Relaxed surfaces of FeZrNbO6 (P42nm)

Miller indices refer to the conventional cell with roughly a = 4.8 Å, c = 9.3 Å. A slab's termination, or an adsorbate's site, needn't be the most stable one. Unless it was free, the lattice is the bulk crystal's, which may come from another functional.

A (110) slab (16 Fe, 16 Nb, 96 O and 16 Zr atoms), relaxed in r2SCAN+U:
144
Lattice="9.3504 0 0 0 13.4359 0 0 0 27.7929" pbc="T T F"
O 0.086 3.358 7.388
O 0.086 10.076 7.388
O 3.054 3.357 7.46
O 6.149 3.357 7.462
O 3.054 10.075 7.46
O 6.149 10.075 7.462
Nb 1.551 3.358 8.514
Zr 7.747 3.359 8.529
Nb 1.551 10.075 8.514
Zr 7.747 10.077 8.529
Fe 4.656 3.359 8.556
Fe 4.656 10.077 8.556
O 7.751 1.228 8.719
O 1.505 1.29 8.703
O 4.786 1.259 8.714
O 1.505 5.425 8.703
O 4.786 5.458 8.713
O 7.751 5.488 8.719
O 7.751 7.946 8.719
O 1.505 8.008 8.703
O 4.786 7.977 8.714
O 1.505 12.143 8.703
O 4.786 12.175 8.713
O 7.751 12.206 8.719
Zr 3.093 -0.001 9.016
Zr 3.093 6.717 9.016
Nb 6.249 0 9.097
Nb 6.249 6.718 9.097
Fe 9.345 6.717 9.092
Fe 9.345 13.434 9.092
O 0.062 3.358 10.04
O 3.128 3.358 10.01
O 0.062 10.076 10.04
O 3.128 10.076 10.01
O 6.269 3.359 10.162
O 6.269 10.077 10.162
O 6.24 0 10.928
O 6.24 6.718 10.928
O 0.032 -0.001 10.984
O 3.133 -0.001 10.951
O 0.032 6.717 10.984
O 3.133 6.717 10.951
Fe 9.347 3.358 11.921
Fe 9.347 10.076 11.921
Zr 3.101 3.358 11.987
Nb 6.229 3.361 12.026
Zr 3.101 10.076 11.987
Nb 6.229 10.079 12.026
O 1.535 1.98 12.15
O 4.76 2.035 12.16
O 7.771 2.077 12.244
O 7.771 4.64 12.244
O 1.535 4.737 12.15
O 4.759 4.683 12.16
O 1.535 8.698 12.15
O 4.76 8.753 12.16
O 7.771 8.795 12.244
O 4.759 11.401 12.16
O 7.771 11.358 12.244
O 1.535 11.455 12.15
Fe 4.665 0.002 12.373
Nb 1.56 6.717 12.362
Fe 4.665 6.72 12.373
Nb 1.56 13.435 12.362
Zr 7.8 0.001 12.48
Zr 7.8 6.719 12.48
O 3.083 0 13.548
O 3.083 6.718 13.548
O 0.144 -0.001 13.629
O 6.142 0 13.61
O 0.144 6.717 13.629
O 6.142 6.718 13.61
O 0.144 3.359 14.161
O 3.084 3.358 14.242
O 6.142 3.359 14.181
O 0.144 10.077 14.161
O 3.084 10.076 14.242
O 6.142 10.077 14.181
Zr 7.8 3.36 15.311
Zr 7.8 10.078 15.311
Nb 1.56 3.359 15.427
Fe 4.665 3.362 15.417
Nb 1.56 10.077 15.427
Fe 4.665 10.079 15.417
O 7.771 1.282 15.547
O 7.771 5.437 15.547
O 7.771 8 15.546
O 7.771 12.155 15.547
O 4.76 1.325 15.63
O 1.535 1.379 15.64
O 1.536 5.339 15.64
O 4.76 5.394 15.631
O 4.76 8.043 15.63
O 1.535 8.097 15.64
O 1.536 12.057 15.64
O 4.76 12.112 15.631
Zr 3.101 0 15.803
Nb 6.229 0.002 15.765
Zr 3.101 6.718 15.803
Nb 6.229 6.72 15.765
Fe 9.347 -0.001 15.869
Fe 9.347 6.717 15.869
O 0.032 3.359 16.806
O 3.133 3.359 16.84
O 0.032 10.077 16.806
O 3.133 10.077 16.84
O 6.241 3.36 16.864
O 6.241 10.078 16.864
O 6.268 0.001 17.629
O 6.269 6.719 17.629
O 0.062 0 17.749
O 0.062 6.718 17.749
O 3.127 0.002 17.78
O 3.127 6.72 17.78
Nb 6.25 3.362 18.694
Fe 9.346 3.359 18.698
Nb 6.25 10.08 18.694
Fe 9.346 10.077 18.698
Zr 3.094 3.358 18.774
Zr 3.094 10.076 18.774
O 1.505 2.068 19.087
O 4.787 2.1 19.077
O 7.751 2.131 19.071
O 4.786 4.62 19.077
O 7.752 4.589 19.071
O 1.506 4.651 19.087
O 1.505 8.786 19.087
O 4.787 8.818 19.078
O 7.751 8.849 19.071
O 4.786 11.337 19.077
O 7.752 11.307 19.071
O 1.506 11.369 19.087
Fe 4.657 0.002 19.234
Fe 4.657 6.72 19.234
Nb 1.552 -0.001 19.275
Zr 7.748 0.002 19.261
Nb 1.552 6.717 19.276
Zr 7.748 6.72 19.261
O 3.056 0 20.329
O 6.15 -0.001 20.328
O 3.056 6.718 20.329
O 6.15 6.717 20.328
O 0.086 0.001 20.402
O 0.086 6.719 20.402
